Relaxed point defects in SrBaSi4 (Pnma)

Each is one defect in a periodic cell, named by the atoms that it adds and removes. Nearby atoms may have rearranged, and its site needn't be the most stable one. Unless it was free, the lattice is the bulk crystal's, which may come from another functional.

One interstitial Si atom (Ba8Si33Sr8, charge +1, atomic moments summing to 0.4 μB), loosely relaxed in r2SCAN:
49
Lattice="8.7444 -6.6413 0 8.7444 6.6413 0 0 0 11.3686" pbc="T T T"
Si 6.946 4.965 0.343
Si 6.926 -1.732 0.361
Ba 7.045 1.635 0.745
Ba 7.299 -5.017 1.01
Si 3.706 1.637 0.957
Si 12.297 1.653 1.194
Si 10.485 -3.834 1.622
Si 1.787 0.394 1.623
Si 10.434 0.227 1.709
Si 10.278 2.899 1.696
Sr 4.245 -1.734 2.225
Sr 12.996 -1.68 2.223
Sr 8.667 5.086 3.219
Sr 8.727 -1.813 3.345
Si 9.015 1.443 3.287
Si 6.693 0.652 3.874
Si 6.211 -3.806 4.034
Si 14.957 0.449 4.016
Si 6.165 2.962 4.058
Ba 2.979 1.631 4.559
Si 8.172 -5.008 4.709
Ba 11.907 1.594 4.735
Si 2.624 -1.75 5.203
Si 8.26 2.703 5.229
Si 11.352 -1.702 5.252
Si 6.305 1.603 6.033
Si 14.95 1.637 6.093
Si 9.354 4.683 6.49
Si 9.363 -1.702 6.6
Ba 5.823 -1.696 6.673
Ba 14.489 -1.638 6.701
Si 11.323 -2.908 7.298
Si 2.481 -0.529 7.251
Si 11.319 -0.531 7.33
Si 11.388 3.736 7.306
Sr 8.832 -5.014 7.929
Sr 8.869 1.525 8.092
Sr 4.404 1.613 9.045
Sr 13.108 1.608 9.216
Si 6.921 3.807 9.63
Si 6.903 -2.941 9.674
Si 6.892 -0.572 9.659
Si 15.651 -0.46 9.669
Ba 10.103 -1.74 10.311
Ba 10.101 4.927 10.3
Si 4.933 -1.747 10.37
Si 13.696 -1.682 10.366
Si 10.491 -5.044 10.944
Si 10.361 1.582 11.086

One interstitial Si atom (Ba8Si33Sr8, charge -1, atomic moments summing to 0.3 μB), loosely relaxed in r2SCAN:
49
Lattice="8.7444 -6.6413 0 8.7444 6.6413 0 0 0 11.3686" pbc="T T T"
Si 6.982 -1.647 0.403
Si 6.984 4.963 0.403
Si 3.808 1.669 0.647
Si 12.561 1.649 0.931
Ba 7.348 -4.986 1.027
Ba 7.488 1.657 0.97
Si 10.64 -3.806 1.545
Si 1.902 0.486 1.549
Si 10.608 0.46 1.635
Si 10.615 2.859 1.632
Sr 13.101 -1.788 2.355
Sr 4.359 -1.537 2.354
Si 4.73 1.657 2.88
Sr 8.701 -1.712 3.364
Sr 8.708 5.025 3.365
Si 6.107 -3.764 3.987
Si 6.332 0.309 4.044
Si 14.848 0.441 3.984
Si 6.329 3.009 4.049
Ba 11.709 1.654 4.585
Si 8.037 -4.987 4.656
Si 8.234 1.661 4.667
Ba 2.572 1.655 4.942
Si 2.649 -1.68 5.292
Si 11.387 -1.643 5.29
Si 6.179 1.655 6.01
Si 14.834 1.658 6.042
Si 9.375 -1.622 6.596
Si 9.38 4.94 6.597
Ba 5.794 -1.672 6.738
Ba 14.535 -1.642 6.736
Si 11.323 -0.431 7.337
Si 11.328 3.745 7.335
Si 11.315 -2.798 7.383
Si 2.576 -0.529 7.387
Sr 8.826 1.659 7.905
Sr 8.765 -4.984 7.982
Sr 4.499 1.657 8.991
Sr 13.241 1.655 9.105
Si 6.965 -2.853 9.721
Si 6.987 -0.469 9.699
Si 15.715 -0.469 9.72
Si 6.98 3.789 9.698
Ba 10.183 -1.657 10.353
Si 13.753 -1.684 10.412
Si 5.008 -1.624 10.409
Ba 10.179 4.973 10.352
Si 10.374 -4.988 10.836
Si 10.579 1.658 10.942

Ba in place of one Si atom (Ba9Si31Sr8, charge +2, atomic moments summing to 0.6 μB), loosely relaxed in r2SCAN:
48
Lattice="8.7444 -6.6413 0 8.7444 6.6413 0 0 0 11.3686" pbc="T T T"
Si 6.874 -1.498 0.498
Si 6.875 4.804 0.497
Ba 4.718 1.675 0.728
Si 12.67 1.659 0.879
Ba 7.283 -4.986 1.064
Ba 7.942 1.648 1.178
Si 10.526 -3.811 1.61
Si 1.789 0.482 1.608
Si 10.757 0.467 1.618
Si 10.754 2.847 1.616
Sr 4.261 -1.81 2.409
Sr 13.006 -1.509 2.412
Sr 8.657 -1.675 3.41
Sr 8.658 4.988 3.408
Si 6.069 0.46 3.891
Si 6.07 2.858 3.896
Si 6.167 -3.795 4.086
Si 14.91 0.47 4.081
Si 8.031 1.656 4.615
Si 8.126 -4.987 4.746
Ba 2.826 1.652 4.668
Ba 11.674 1.651 4.69
Si 2.555 -1.702 5.281
Si 11.3 -1.627 5.28
Si 6.051 1.655 5.943
Si 14.9 1.654 6.133
Si 9.308 -1.553 6.623
Si 9.307 4.863 6.622
Ba 14.489 -1.676 6.728
Ba 5.744 -1.647 6.731
Si 11.204 -2.829 7.317
Si 2.457 -0.506 7.321
Si 11.312 -0.459 7.361
Si 11.311 3.764 7.357
Sr 8.77 1.653 7.91
Sr 8.758 -4.988 8.016
Sr 4.341 1.65 8.668
Sr 13.247 1.651 9.052
Si 6.794 -2.714 9.825
Si 15.551 -0.619 9.823
Si 6.865 -0.318 9.786
Si 6.86 3.627 9.784
Ba 10.095 -1.663 10.333
Ba 10.099 4.975 10.337
Si 13.618 -1.84 10.492
Si 4.872 -1.473 10.501
Si 10.398 -4.985 10.948
Si 10.692 1.655 10.915

Ba in place of one Si atom (Ba9Si31Sr8, charge +4), loosely relaxed in r2SCAN:
48
Lattice="8.7444 -6.6413 0 8.7444 6.6413 0 0 0 11.3686" pbc="T T T"
Si 6.876 -1.482 0.525
Si 6.872 4.79 0.518
Ba 4.803 1.661 0.698
Si 12.642 1.661 0.84
Ba 7.099 -4.985 1.058
Ba 7.96 1.651 1.205
Si 10.523 -3.833 1.613
Si 1.778 0.497 1.608
Si 10.755 0.464 1.606
Si 10.75 2.849 1.605
Sr 4.269 -1.848 2.441
Sr 13.015 -1.478 2.441
Sr 8.658 4.914 3.449
Sr 8.658 -1.603 3.456
Si 6.044 0.463 3.875
Si 6.047 2.856 3.88
Si 14.939 0.466 4.049
Si 6.197 -3.789 4.053
Si 8.19 -4.986 4.594
Si 8.018 1.655 4.601
Ba 2.853 1.651 4.733
Ba 11.653 1.652 4.68
Si 2.572 -1.691 5.301
Si 11.318 -1.636 5.302
Si 6.058 1.656 5.927
Si 14.985 1.657 6.081
Ba 14.515 -1.675 6.72
Ba 5.772 -1.644 6.722
Si 9.333 -1.563 6.653
Si 9.333 4.878 6.652
Si 11.244 -2.815 7.356
Si 2.502 -0.52 7.36
Si 11.337 -0.445 7.367
Si 11.335 3.751 7.362
Sr 8.779 1.653 7.907
Sr 8.783 -4.989 7.959
Sr 4.41 1.654 8.611
Sr 13.238 1.653 9.03
Si 6.783 -2.69 9.834
Si 15.529 -0.638 9.832
Si 6.837 -0.289 9.816
Si 6.837 3.6 9.809
Ba 10.063 -1.614 10.306
Ba 10.065 4.927 10.308
Si 13.601 -1.847 10.507
Si 4.862 -1.481 10.532
Si 10.668 1.655 10.901
Si 10.179 -4.983 11.007

Ba in place of one Si atom (Ba9Si31Sr8, charge +3, atomic moments summing to 0.3 μB), loosely relaxed in r2SCAN:
48
Lattice="8.7444 -6.6413 0 8.7444 6.6413 0 0 0 11.3686" pbc="T T T"
Si 6.889 -1.489 0.516
Si 6.882 4.801 0.51
Ba 4.781 1.672 0.667
Si 12.657 1.657 0.854
Ba 7.192 -4.979 1.04
Ba 7.958 1.651 1.202
Si 10.532 -3.847 1.619
Si 1.775 0.524 1.61
Si 10.758 0.465 1.612
Si 10.757 2.849 1.609
Sr 4.274 -1.839 2.438
Sr 13.015 -1.487 2.437
Sr 8.655 -1.639 3.442
Sr 8.654 4.946 3.443
Si 6.049 0.465 3.881
Si 6.052 2.855 3.886
Si 6.188 -3.797 4.07
Si 14.924 0.473 4.064
Si 8.017 1.654 4.617
Si 8.15 -4.991 4.719
Ba 11.68 1.65 4.689
Ba 2.826 1.652 4.703
Si 2.561 -1.702 5.29
Si 11.306 -1.626 5.289
Si 6.043 1.656 5.937
Si 14.925 1.653 6.119
Si 9.317 -1.549 6.639
Si 9.318 4.864 6.642
Ba 14.499 -1.674 6.718
Ba 5.756 -1.646 6.722
Si 11.215 -2.821 7.329
Si 2.474 -0.513 7.335
Si 11.324 -0.45 7.363
Si 11.322 3.756 7.36
Sr 8.771 1.653 7.908
Sr 8.761 -4.989 7.989
Sr 4.35 1.653 8.633
Sr 13.233 1.654 9.031
Si 6.785 -2.703 9.831
Si 15.531 -0.629 9.827
Si 6.843 -0.303 9.805
Si 6.844 3.61 9.802
Ba 10.084 -1.631 10.311
Ba 10.085 4.946 10.314
Si 13.611 -1.844 10.509
Si 4.87 -1.486 10.535
Si 10.367 -4.989 10.919
Si 10.677 1.655 10.906

Ba in place of one Si atom (Ba9Si31Sr8, charge +1, atomic moments summing to 0.3 μB), loosely relaxed in r2SCAN:
48
Lattice="8.7444 -6.6413 0 8.7444 6.6413 0 0 0 11.3686" pbc="T T T"
Si 6.879 -1.52 0.488
Si 6.878 4.823 0.487
Ba 4.702 1.69 0.696
Si 12.672 1.66 0.885
Ba 7.377 -4.985 1.045
Ba 7.906 1.641 1.154
Si 10.541 -3.826 1.638
Si 1.803 0.501 1.625
Si 10.752 0.468 1.622
Si 10.747 2.847 1.62
Sr 4.255 -1.792 2.395
Sr 13.001 -1.518 2.405
Sr 8.66 -1.709 3.394
Sr 8.66 5.018 3.39
Si 6.073 0.462 3.886
Si 6.07 2.854 3.891
Si 6.16 -3.799 4.094
Si 14.907 0.472 4.088
Ba 2.795 1.653 4.644
Si 8.03 1.658 4.622
Ba 11.685 1.65 4.691
Si 8.112 -4.984 4.79
Si 2.553 -1.709 5.275
Si 11.299 -1.621 5.277
Si 6.042 1.653 5.946
Si 14.875 1.652 6.153
Si 9.306 -1.552 6.617
Si 9.304 4.86 6.615
Ba 14.483 -1.676 6.733
Ba 5.737 -1.649 6.738
Si 11.199 -2.835 7.308
Si 2.451 -0.501 7.309
Si 11.306 -0.461 7.366
Si 11.304 3.765 7.36
Sr 8.763 1.651 7.915
Sr 8.748 -4.986 8.063
Sr 4.326 1.642 8.714
Sr 13.241 1.653 9.054
Si 6.8 -2.734 9.818
Si 15.552 -0.599 9.816
Si 6.868 -0.336 9.78
Si 6.862 3.645 9.775
Ba 10.109 -1.706 10.354
Ba 10.116 5.02 10.355
Si 13.619 -1.826 10.483
Si 4.875 -1.488 10.492
Si 10.446 -4.991 10.907
Si 10.691 1.656 10.919

Sr in place of one Si atom (Ba8Si31Sr9, charge +2, atomic moments summing to 0.6 μB), relaxed in r2SCAN:
48
Lattice="8.7444 -6.6413 0 8.7444 6.6413 0 0 0 11.3686" pbc="T T T"
Si 6.9 -1.5 0.503
Si 6.885 4.786 0.509
Sr 4.646 1.705 0.808
Si 12.653 1.666 0.896
Ba 7.31 -4.991 1.065
Ba 7.882 1.637 1.125
Si 10.571 -3.806 1.608
Si 1.845 0.484 1.604
Si 10.729 0.471 1.615
Si 10.721 2.85 1.613
Sr 4.263 -1.818 2.398
Sr 13.008 -1.483 2.412
Sr 8.663 -1.672 3.407
Sr 8.666 4.986 3.403
Si 6.061 0.46 3.86
Si 6.06 2.863 3.868
Si 6.177 -3.795 4.082
Si 14.924 0.47 4.077
Si 8.021 1.659 4.584
Si 8.136 -4.984 4.746
Ba 2.827 1.649 4.672
Ba 11.685 1.654 4.682
Si 2.56 -1.7 5.281
Si 11.306 -1.628 5.28
Si 6.038 1.654 5.915
Si 14.907 1.653 6.131
Si 9.315 -1.563 6.624
Si 9.312 4.87 6.624
Ba 5.748 -1.651 6.724
Ba 14.494 -1.674 6.722
Si 11.217 -2.83 7.319
Si 2.468 -0.507 7.325
Si 11.315 -0.458 7.358
Si 11.314 3.763 7.354
Sr 8.776 1.652 7.885
Sr 8.764 -4.986 8.012
Sr 4.36 1.646 8.693
Sr 13.238 1.65 9.049
Si 6.754 -2.698 9.832
Si 15.502 -0.647 9.839
Si 6.9 -0.31 9.79
Si 6.883 3.605 9.793
Ba 10.1 -1.662 10.331
Ba 10.104 4.976 10.338
Si 13.611 -1.938 10.531
Si 4.878 -1.379 10.544
Si 10.47 -4.981 10.941
Si 10.685 1.657 10.913

Sr in place of one Si atom (Ba8Si31Sr9, charge +4), loosely relaxed in r2SCAN:
48
Lattice="8.7444 -6.6413 0 8.7444 6.6413 0 0 0 11.3686" pbc="T T T"
Si 6.883 -1.458 0.536
Si 6.865 4.748 0.538
Sr 4.797 1.693 0.761
Si 12.647 1.671 0.852
Ba 7.127 -4.993 1.046
Ba 7.938 1.637 1.184
Si 10.609 -3.827 1.582
Si 1.885 0.497 1.569
Si 10.751 0.469 1.598
Si 10.739 2.853 1.597
Sr 4.277 -1.855 2.437
Sr 13.017 -1.46 2.448
Sr 8.666 4.911 3.44
Sr 8.666 -1.601 3.453
Si 6.036 0.461 3.865
Si 6.036 2.859 3.87
Si 6.208 -3.79 4.047
Si 14.955 0.463 4.043
Si 8.198 -4.986 4.599
Si 8.004 1.657 4.591
Ba 2.859 1.655 4.721
Ba 11.656 1.651 4.671
Si 2.572 -1.69 5.294
Si 11.319 -1.637 5.298
Si 6.04 1.655 5.919
Si 14.985 1.656 6.075
Si 9.332 4.868 6.644
Ba 14.517 -1.684 6.722
Ba 5.771 -1.639 6.723
Si 9.336 -1.556 6.652
Si 11.247 -2.817 7.35
Si 2.496 -0.517 7.351
Si 11.345 -0.447 7.364
Si 11.34 3.754 7.356
Sr 8.784 -4.985 7.943
Sr 8.781 1.651 7.889
Sr 4.404 1.646 8.639
Sr 13.235 1.651 9.028
Si 6.868 -0.255 9.829
Si 6.853 3.555 9.829
Si 6.698 -2.654 9.861
Si 15.445 -0.686 9.864
Ba 10.06 -1.607 10.297
Ba 10.054 4.923 10.299
Si 13.577 -1.99 10.552
Si 4.846 -1.326 10.579
Si 10.678 1.658 10.895
Si 10.248 -4.98 10.982

Sr in place of one Si atom (Ba8Si31Sr9, charge +6), loosely relaxed in r2SCAN:
48
Lattice="8.7444 -6.6413 0 8.7444 6.6413 0 0 0 11.3686" pbc="T T T"
Si 6.933 4.795 0.396
Si 6.853 -1.432 0.584
Si 12.714 1.389 0.694
Sr 4.8 1.475 0.768
Ba 7.174 -4.935 1.026
Ba 7.995 1.714 1.196
Si 10.923 2.779 1.542
Si 10.616 -3.874 1.641
Si 10.771 0.412 1.594
Si 1.885 0.466 1.558
Sr 13.079 -1.524 2.402
Sr 4.308 -1.867 2.467
Sr 8.711 4.931 3.385
Sr 8.794 -1.619 3.565
Si 6.121 0.427 3.844
Si 6.132 2.822 3.821
Si 6.306 -3.766 4.038
Si 14.996 0.492 4.009
Si 8.272 -5.026 4.578
Si 8.098 1.617 4.572
Ba 2.952 1.676 4.719
Ba 11.736 1.652 4.657
Si 2.555 -1.676 5.265
Si 11.539 -1.651 5.491
Si 6.119 1.663 5.881
Si 15.068 1.67 6.058
Si 9.311 4.851 6.618
Ba 5.819 -1.625 6.681
Ba 14.694 -1.64 6.702
Si 9.547 -1.582 6.899
Si 2.418 -0.488 7.294
Si 11.325 3.781 7.311
Si 11.476 -0.331 7.463
Si 11.543 -2.767 7.597
Sr 8.906 -4.794 7.883
Sr 8.77 1.677 7.918
Sr 4.461 1.383 8.561
Sr 13.259 1.942 8.937
Si 13.001 -2.4 9.776
Si 6.761 -2.602 9.86
Si 6.838 -0.205 9.897
Si 6.53 3.531 9.86
Ba 10.134 4.928 10.26
Ba 9.89 -1.605 10.423
Si 14.256 -0.553 10.492
Si 4.854 -1.399 10.587
Si 10.701 1.586 10.852
Si 10.253 -4.944 10.995

Sr in place of one Si atom (Ba8Si31Sr9, charge -2), relaxed in r2SCAN:
48
Lattice="8.7444 -6.6413 0 8.7444 6.6413 0 0 0 11.3686" pbc="T T T"
Si 7.081 -1.699 0.432
Si 7.081 5.027 0.428
Si 3.596 1.659 0.739
Si 12.461 1.647 0.957
Ba 7.142 -4.974 1.147
Ba 7.297 1.665 1.077
Si 10.484 -3.788 1.684
Si 1.737 0.479 1.687
Si 10.519 0.48 1.733
Si 10.541 2.851 1.735
Sr 12.988 -1.801 2.261
Sr 4.248 -1.515 2.28
Sr 8.717 -1.749 3.425
Sr 8.728 5.071 3.418
Si 5.993 -3.771 3.999
Si 14.731 0.462 3.99
Si 6.228 0.464 4.095
Si 6.229 2.865 4.104
Si 7.979 -4.984 4.516
Ba 3.034 1.645 4.568
Ba 11.596 1.648 4.731
Si 8.159 1.659 4.83
Si 11.393 -1.689 5.328
Si 2.651 -1.626 5.325
Si 14.753 1.662 6.023
Si 6.17 1.659 6.161
Si 9.374 4.98 6.641
Si 9.376 -1.628 6.654
Ba 5.734 -1.656 6.801
Ba 14.494 -1.654 6.792
Sr 8.728 -4.979 7.412
Si 11.245 -2.959 7.418
Si 11.347 -0.523 7.424
Si 2.505 -0.374 7.448
Si 11.319 3.831 7.411
Sr 8.864 1.658 8.03
Sr 4.643 1.662 9.098
Sr 13.255 1.654 9.113
Si 7.249 -2.924 9.712
Si 7.054 -0.515 9.746
Si 15.994 -0.393 9.707
Si 7.078 3.837 9.746
Sr 9.753 -4.978 10.355
Si 5.157 -1.856 10.371
Si 13.908 -1.479 10.356
Ba 10.345 -1.522 10.457
Ba 10.351 4.863 10.484
Si 10.454 1.659 11.026

Sr in place of one Si atom (Ba8Si31Sr9, charge +3, atomic moments summing to 0.3 μB), relaxed in r2SCAN:
48
Lattice="8.7444 -6.6413 0 8.7444 6.6413 0 0 0 11.3686" pbc="T T T"
Si 6.902 -1.472 0.528
Si 6.882 4.773 0.527
Sr 4.745 1.698 0.724
Si 12.652 1.663 0.865
Ba 7.222 -4.984 1.033
Ba 7.92 1.644 1.173
Si 10.604 -3.839 1.605
Si 1.849 0.529 1.585
Si 10.743 0.469 1.607
Si 10.739 2.851 1.605
Sr 4.279 -1.847 2.435
Sr 13.015 -1.475 2.437
Sr 8.664 -1.637 3.437
Sr 8.661 4.94 3.436
Si 6.044 0.463 3.859
Si 6.046 2.856 3.864
Si 6.198 -3.798 4.064
Si 14.936 0.471 4.058
Si 8.01 1.657 4.597
Si 8.16 -4.99 4.713
Ba 2.834 1.653 4.7
Ba 11.684 1.651 4.682
Si 2.563 -1.7 5.288
Si 11.309 -1.628 5.288
Si 6.031 1.655 5.917
Si 14.934 1.65 6.113
Si 9.322 -1.556 6.641
Si 9.32 4.866 6.641
Ba 14.504 -1.682 6.715
Ba 5.759 -1.642 6.72
Si 11.224 -2.823 7.329
Si 2.478 -0.512 7.333
Si 11.326 -0.451 7.36
Si 11.325 3.757 7.356
Sr 8.776 1.653 7.888
Sr 8.769 -4.988 7.982
Sr 4.36 1.647 8.656
Sr 13.226 1.651 9.028
Si 6.871 -0.273 9.82
Si 6.864 3.574 9.818
Si 6.711 -2.67 9.854
Si 15.46 -0.668 9.852
Ba 10.081 -1.63 10.306
Ba 10.083 4.947 10.309
Si 13.594 -1.971 10.552
Si 4.86 -1.35 10.586
Si 10.432 -4.985 10.902
Si 10.678 1.657 10.903

Sr in place of one Si atom (Ba8Si31Sr9, charge +1, atomic moments summing to 0.3 μB), relaxed in r2SCAN:
48
Lattice="8.7444 -6.6413 0 8.7444 6.6413 0 0 0 11.3686" pbc="T T T"
Si 6.907 -1.52 0.493
Si 6.89 4.803 0.502
Sr 4.606 1.733 0.769
Si 12.652 1.667 0.9
Ba 7.404 -4.986 1.033
Ba 7.863 1.633 1.113
Si 10.578 -3.82 1.644
Si 1.849 0.505 1.621
Si 10.722 0.472 1.62
Si 10.715 2.85 1.618
Sr 4.258 -1.801 2.385
Sr 12.999 -1.496 2.405
Sr 8.672 -1.705 3.389
Sr 8.669 5.005 3.388
Si 6.073 0.461 3.855
Si 6.066 2.858 3.861
Si 6.168 -3.799 4.09
Si 14.92 0.472 4.085
Ba 2.8 1.655 4.645
Si 8.027 1.663 4.594
Ba 11.689 1.65 4.684
Si 8.121 -4.981 4.791
Si 2.558 -1.707 5.275
Si 11.307 -1.621 5.278
Si 6.034 1.653 5.916
Si 14.881 1.651 6.152
Si 9.313 -1.56 6.617
Si 9.31 4.866 6.616
Ba 14.486 -1.681 6.726
Ba 5.742 -1.649 6.729
Si 11.211 -2.834 7.309
Si 2.46 -0.502 7.311
Si 11.31 -0.46 7.365
Si 11.308 3.765 7.357
Sr 8.772 1.65 7.893
Sr 8.758 -4.986 8.062
Sr 4.34 1.642 8.723
Sr 13.228 1.653 9.057
Si 6.764 -2.716 9.825
Si 15.505 -0.633 9.834
Si 6.903 -0.326 9.783
Si 6.885 3.617 9.789
Ba 10.117 -1.708 10.353
Ba 10.123 5.022 10.355
Si 13.615 -1.926 10.525
Si 4.883 -1.397 10.535
Si 10.509 -4.989 10.898
Si 10.679 1.658 10.918

Sr in place of one Si atom (Ba8Si31Sr9, charge +5, atomic moments summing to 0.3 μB), loosely relaxed in r2SCAN:
48
Lattice="8.7444 -6.6413 0 8.7444 6.6413 0 0 0 11.3686" pbc="T T T"
Si 6.954 4.783 0.41
Si 6.847 -1.446 0.565
Si 12.709 1.444 0.72
Sr 4.719 1.458 0.794
Ba 7.244 -4.922 1.077
Ba 7.966 1.684 1.189
Si 10.659 -3.81 1.616
Si 10.769 0.423 1.597
Si 1.846 0.455 1.552
Si 10.882 2.794 1.551
Sr 13.071 -1.547 2.368
Sr 4.298 -1.866 2.451
Sr 8.712 4.973 3.366
Sr 8.795 -1.67 3.527
Si 6.146 2.828 3.845
Si 6.118 0.424 3.854
Si 14.971 0.489 4.035
Si 6.276 -3.763 4.065
Si 8.237 -5.009 4.616
Si 8.1 1.6 4.583
Ba 2.935 1.683 4.689
Ba 11.749 1.654 4.655
Si 2.549 -1.674 5.257
Si 11.526 -1.646 5.466
Si 6.12 1.651 5.896
Si 15.038 1.656 6.084
Si 9.311 4.859 6.62
Ba 5.821 -1.642 6.677
Ba 14.692 -1.645 6.691
Si 9.544 -1.594 6.883
Si 2.421 -0.475 7.281
Si 11.329 3.795 7.312
Si 11.474 -0.339 7.45
Si 11.548 -2.767 7.568
Sr 8.904 -4.799 7.893
Sr 8.78 1.674 7.924
Sr 4.446 1.397 8.585
Sr 13.249 1.934 8.951
Si 13.016 -2.364 9.777
Si 6.78 -2.624 9.854
Si 6.847 -0.227 9.875
Si 6.533 3.531 9.871
Ba 10.158 4.954 10.281
Ba 9.903 -1.614 10.435
Si 14.352 -0.56 10.439
Si 4.858 -1.423 10.559
Si 10.695 1.594 10.862
Si 10.304 -4.957 11.001

Sr in place of one Si atom (Ba8Si31Sr9, charge -1, atomic moments summing to 0.3 μB), loosely relaxed in r2SCAN:
48
Lattice="8.7444 -6.6413 0 8.7444 6.6413 0 0 0 11.3686" pbc="T T T"
Si 7.094 -1.707 0.427
Si 7.091 5.035 0.425
Si 3.602 1.656 0.716
Si 12.458 1.65 0.969
Ba 7.292 1.662 1.075
Ba 7.133 -4.979 1.151
Si 10.494 -3.791 1.679
Si 1.745 0.475 1.677
Si 10.52 0.477 1.739
Si 10.53 2.845 1.74
Sr 12.989 -1.797 2.259
Sr 4.246 -1.518 2.263
Sr 8.718 -1.766 3.422
Sr 8.721 5.089 3.419
Si 5.986 -3.771 3.998
Si 14.731 0.458 3.994
Si 6.223 0.463 4.091
Si 6.224 2.863 4.096
Si 7.975 -4.979 4.513
Ba 3.03 1.656 4.558
Ba 11.597 1.655 4.729
Si 8.159 1.657 4.817
Si 11.387 -1.698 5.339
Si 2.644 -1.614 5.338
Si 14.755 1.663 6.022
Si 6.167 1.66 6.15
Si 9.372 -1.636 6.656
Si 9.372 4.969 6.651
Ba 5.752 -1.656 6.787
Ba 14.501 -1.652 6.786
Sr 8.718 -4.983 7.403
Si 11.259 -2.933 7.436
Si 11.334 -0.518 7.423
Si 11.326 3.834 7.414
Si 2.514 -0.394 7.451
Sr 8.871 1.658 8.02
Sr 4.674 1.659 9.106
Sr 13.249 1.659 9.126
Si 7.23 -2.915 9.705
Si 7.059 -0.52 9.744
Si 15.977 -0.402 9.701
Si 7.065 3.844 9.745
Sr 9.769 -4.98 10.348
Si 5.16 -1.842 10.388
Si 13.905 -1.475 10.38
Ba 10.344 -1.536 10.477
Ba 10.346 4.864 10.488
Si 10.452 1.66 11.036

Si in place of one Ba atom (Ba7Si33Sr8, charge +2), relaxed in r2SCAN:
48
Lattice="8.7444 -6.6413 0 8.7444 6.6413 0 0 0 11.3686" pbc="T T T"
Si 8.29 0.495 0.498
Si 8.292 2.814 0.485
Si 7.007 -1.668 0.563
Si 7.007 4.985 0.566
Si 3.827 1.655 1.006
Ba 7.536 -4.981 1.105
Si 10.432 0.48 1.559
Si 10.434 2.842 1.552
Si 10.577 -3.795 1.66
Si 1.832 0.468 1.663
Sr 13.047 -1.795 2.345
Sr 4.306 -1.53 2.343
Sr 8.671 -1.586 3.471
Sr 8.667 4.907 3.472
Si 6.165 -3.784 4.012
Si 14.906 0.461 4.002
Si 6.206 0.488 4.057
Si 6.202 2.832 4.068
Ba 3.028 1.651 4.644
Si 8.133 -4.988 4.699
Ba 11.729 1.649 4.65
Si 8.15 1.66 4.756
Si 2.675 -1.67 5.27
Si 11.418 -1.663 5.272
Si 14.896 1.651 6.07
Si 6.177 1.653 6.161
Si 9.462 -1.679 6.681
Ba 14.617 -1.684 6.71
Ba 5.874 -1.642 6.711
Si 9.465 4.992 6.68
Si 11.449 -2.87 7.312
Si 2.711 -0.467 7.313
Si 11.435 -0.48 7.329
Si 11.435 3.784 7.323
Sr 8.936 -4.99 7.904
Sr 8.925 1.65 7.884
Sr 13.246 1.655 9.044
Sr 4.572 1.654 9.168
Si 7.114 -0.438 9.777
Si 7.128 3.751 9.782
Si 7.145 -2.805 9.85
Si 15.889 -0.522 9.854
Ba 10.394 -1.764 10.271
Ba 10.401 5.083 10.264
Si 13.883 -1.792 10.474
Si 5.134 -1.543 10.474
Si 10.407 1.655 10.841
Si 10.593 -4.987 10.974

Si in place of one Ba atom (Ba7Si33Sr8, charge +4), loosely relaxed in r2SCAN:
48
Lattice="8.7444 -6.6413 0 8.7444 6.6413 0 0 0 11.3686" pbc="T T T"
Si 7.046 4.914 0.458
Si 6.931 -1.801 0.583
Si 7.706 0.516 0.596
Si 11.733 1.363 1.072
Ba 7.438 -5.099 1.159
Si 3.766 1.572 1.205
Si 10.635 -3.766 1.821
Si 1.808 0.456 1.829
Si 6.001 1.516 1.935
Si 10.019 2.883 1.87
Si 9.756 0.465 1.969
Sr 13.139 -1.673 2.354
Sr 4.258 -1.669 2.459
Sr 8.663 5.114 3.605
Sr 8.63 -1.845 3.657
Si 6.431 2.842 3.821
Si 8.527 1.669 3.931
Si 6.121 -3.8 4.1
Si 6.387 0.475 4.061
Si 14.868 0.472 4.136
Si 8.091 -4.978 4.817
Ba 2.951 1.674 4.797
Ba 11.803 1.673 4.788
Si 2.689 -1.651 5.4
Si 11.387 -1.625 5.382
Si 14.871 1.689 6.192
Ba 5.798 -1.696 6.768
Si 9.42 -1.685 6.771
Ba 14.566 -1.593 6.809
Si 9.457 5.05 6.76
Si 11.361 -0.435 7.442
Si 11.422 -2.813 7.46
Si 2.704 -0.45 7.477
Si 11.401 3.811 7.467
Sr 8.913 1.73 7.776
Sr 8.866 -4.986 8.013
Sr 13.169 1.638 9.254
Sr 4.481 1.78 9.37
Si 7.008 3.836 9.728
Si 7.108 -2.802 9.836
Si 15.742 -0.406 9.784
Si 6.839 -0.45 9.881
Ba 10.313 -1.612 10.438
Ba 10.123 5.013 10.428
Si 13.8 -1.602 10.499
Si 4.975 -1.752 10.593
Si 10.653 -4.979 11.116
Si 9.677 1.765 11.177

Si in place of one Ba atom (Ba7Si33Sr8, charge -2), relaxed in r2SCAN:
48
Lattice="8.7444 -6.6413 0 8.7444 6.6413 0 0 0 11.3686" pbc="T T T"
Si 7.959 0.808 0.183
Si 7.014 4.994 0.435
Si 7.1 -1.612 0.459
Si 12.293 1.178 0.849
Ba 7.274 -4.963 1.067
Si 3.715 1.64 1.067
Si 10.694 2.879 1.517
Si 10.47 -3.78 1.681
Si 1.703 0.484 1.693
Si 10.064 0.618 1.712
Sr 13.046 -1.749 2.275
Sr 4.32 -1.544 2.263
Sr 8.542 -1.548 3.403
Sr 8.604 4.826 3.351
Si 6.088 -3.798 4.06
Si 14.871 0.442 4.07
Si 6.115 0.499 4.11
Si 6.133 2.843 4.11
Ba 11.648 1.632 4.573
Ba 2.953 1.655 4.66
Si 8.059 -4.968 4.762
Si 8.064 1.655 4.841
Si 2.598 -1.666 5.235
Si 11.315 -1.689 5.255
Si 14.813 1.652 6.122
Si 6.067 1.668 6.207
Si 9.346 -1.694 6.64
Si 9.351 4.993 6.596
Ba 5.773 -1.656 6.779
Ba 14.508 -1.682 6.819
Si 11.318 -2.875 7.336
Si 2.58 -0.48 7.308
Si 11.291 -0.476 7.308
Si 11.283 3.767 7.29
Sr 8.798 -4.992 7.979
Sr 8.776 1.644 8.045
Sr 13.164 1.691 9.14
Sr 4.609 1.656 9.282
Si 7.094 -0.532 9.607
Si 15.699 -0.399 9.749
Si 7.02 -2.941 9.785
Si 7.09 3.787 9.801
Ba 10.154 5.048 10.311
Ba 10.318 -1.677 10.356
Si 13.817 -1.707 10.414
Si 5.121 -1.61 10.464
Si 10.311 1.701 10.872
Si 10.505 -4.979 11.002
